Relaxed point defects in BeSnAs2 (I-42d)

Each is one defect in a periodic cell, named by the atoms that it adds and removes. Nearby atoms may have rearranged, and its site needn't be the most stable one. Unless it was free, the lattice is the bulk crystal's, which may come from another functional.

One interstitial H atom (As24Be12HSn12, charge +1), relaxed in r2SCAN+rVV10:
49
Lattice="2.7964 -8.3893 -5.6266 2.7964 8.3893 -5.6266 8.3893 -2.7964 5.6266" pbc="T T T"
H 6.061 1.669 -8.907
Be 5.589 -2.818 -8.456
Sn 8.502 -0.126 -8.375
Be 5.402 3.015 -8.254
As 4.175 -3.892 -7.038
As 6.965 -1.726 -7.017
As 4.153 1.663 -6.993
Sn 5.647 -5.517 -5.657
Be 2.802 -2.784 -5.639
Be 8.389 -2.815 -5.632
Sn 5.604 -0.006 -5.609
Sn 11.183 -0.045 -5.618
Be 8.388 2.753 -5.635
Sn 5.577 5.573 -5.603
As 4.113 -7.301 -4.446
As 7.295 -4.181 -4.174
As 12.86 -4.222 -4.215
As 3.895 -1.401 -4.219
As 9.475 -1.417 -4.215
As 7.283 1.393 -4.203
As 3.89 4.165 -4.209
Be 8.397 -5.618 -2.814
Sn 5.581 -2.779 -2.798
Sn 11.165 -2.813 -2.821
Be 2.791 -0.007 -2.827
Be 8.381 -0.02 -2.818
Sn 11.16 2.75 -2.828
Sn 5.586 2.782 -2.798
Be 8.397 5.525 -2.834
As 1.408 -1.166 -1.454
As 9.764 -10.117 -1.421
As 7.009 -6.716 -1.397
As 4.204 -4.491 -1.381
As 9.774 -4.497 -1.397
As 6.995 -1.106 -1.397
As 4.176 1.088 -1.388
As 9.765 1.078 -1.396
As 6.99 4.474 -1.4
Be 11.116 5.451 -0.107
Sn 8.384 -2.804 0.009
Be 5.598 -0.012 -0.005
Be 11.151 -0.006 0.015
Sn 8.369 2.771 0.004
As 10.076 -6.991 1.372
As 6.698 -4.238 1.391
As 4.54 -1.46 1.387
As 10.067 -1.404 1.423
As 6.686 1.374 1.418
Sn 8.375 -0.017 2.824

One interstitial H atom (As24Be12HSn12, charge -1), loosely relaxed in r2SCAN+rVV10:
49
Lattice="2.7964 -8.3893 -5.6266 2.7964 8.3893 -5.6266 8.3893 -2.7964 5.6266" pbc="T T T"
Be 5.563 -2.797 -8.372
Sn 8.374 -0.013 -8.422
Be 5.575 2.781 -8.428
As 4.187 -3.916 -6.991
As 6.974 -1.72 -7.011
As 4.174 1.68 -7.03
Sn 5.612 -5.625 -5.618
Be 8.394 -2.812 -5.64
Sn 5.593 0.007 -5.622
Sn 11.164 -0.009 -5.595
Be 8.387 2.758 -5.616
H 2.809 5.567 -5.258
As 3.712 4.348 -4.381
As 12.958 -4.293 -4.311
As 3.89 -7.002 -4.209
As 7.284 -4.197 -4.206
As 3.901 -1.408 -4.216
As 9.441 -1.4 -4.205
As 7.306 1.364 -4.191
Sn 11.206 -2.821 -2.896
Sn 5.524 2.839 -2.938
Be 8.387 -5.602 -2.804
Sn 5.579 -2.815 -2.792
Be 2.825 0.011 -2.827
Be 8.352 -0.039 -2.822
Sn 11.166 2.783 -2.765
Be 8.378 5.568 -2.794
As 9.77 -10.096 -1.381
As 6.993 -6.7 -1.397
As 4.182 -4.519 -1.382
As 9.783 -4.486 -1.404
As 1.428 -1.074 -1.443
As 6.982 -1.125 -1.383
As 4.221 1.102 -1.405
As 9.722 1.057 -1.432
As 6.968 4.469 -1.416
Be 11.136 -0.033 -0.051
Be 11.163 -5.598 0.005
Sn 2.806 -2.77 -0.006
Sn 8.388 -2.82 0.017
Be 0.03 -0.001 -0.028
Be 5.583 -0.011 0.003
Sn 8.35 2.771 -0.019
As 10.065 -6.989 1.433
As 6.682 -4.22 1.428
As 4.502 -1.397 1.433
As 10.079 -1.393 1.414
As 6.669 1.378 1.423
Sn 8.376 -0.002 2.832

One interstitial H atom (As24Be12HSn12, atomic moments summing to 0.6 μB), loosely relaxed in r2SCAN+rVV10:
49
Lattice="2.7964 -8.3893 -5.6266 2.7964 8.3893 -5.6266 8.3893 -2.7964 5.6266" pbc="T T T"
Be 5.58 2.782 -8.456
Be 5.548 -2.766 -8.406
Sn 8.376 -0.007 -8.442
As 4.18 -3.911 -7.03
As 6.976 -1.708 -7.031
As 4.186 1.684 -7.042
Sn 5.593 -5.603 -5.625
Be 8.381 -2.807 -5.643
Sn 5.579 -0.009 -5.628
Sn 11.176 -0.008 -5.619
Be 8.394 2.772 -5.643
H 2.902 5.43 -4.963
As 3.808 4.262 -4.337
As 3.889 -7.003 -4.226
As 7.279 -4.194 -4.221
As 12.849 -4.166 -4.209
As 3.884 -1.414 -4.228
As 9.445 -1.386 -4.23
As 7.296 1.375 -4.231
Be 8.379 -5.605 -2.829
Sn 5.577 -2.804 -2.82
Sn 11.129 -2.773 -2.824
Be 2.79 -0.006 -2.84
Be 8.358 -0.016 -2.825
Sn 5.61 2.774 -2.815
Sn 11.171 2.787 -2.802
Be 8.388 5.576 -2.819
As 9.774 -10.098 -1.398
As 6.994 -6.707 -1.414
As 4.193 -4.518 -1.413
As 9.76 -4.496 -1.406
As 1.408 -1.101 -1.421
As 6.981 -1.118 -1.405
As 4.177 1.088 -1.407
As 9.741 1.082 -1.422
As 6.996 4.489 -1.398
Be 11.147 -0.041 -0.056
Be 11.165 -5.6 -0.015
Sn 2.836 -2.784 -0.024
Sn 8.373 -2.812 0.01
Be 5.588 -0.012 -0.012
Sn 8.376 2.787 0.01
As 10.069 -6.991 1.411
As 6.679 -4.217 1.411
As 4.498 -1.394 1.42
As 10.068 -1.4 1.4
As 6.675 1.382 1.403
Sn 8.368 -0.008 2.81
Be 8.395 -2.807 5.608
